Relaxed crystal structures

MgSiAsP (Cc), relaxed in r2SCAN:
{"group": "Cc", "cell": {"a": 8.232, "b": 8.232, "c": 6.687, "beta": 128.79}, "sites": [["Mg", "4a", 0.004, 0.8816, 0], ["Si", "4a", 0.4918, 0.8698, -0.0003], ["As", "4a", 0.6016, 0.8931, 0.7496], ["P", "4a", 0.6415, 0.3532, 0.7502]]}
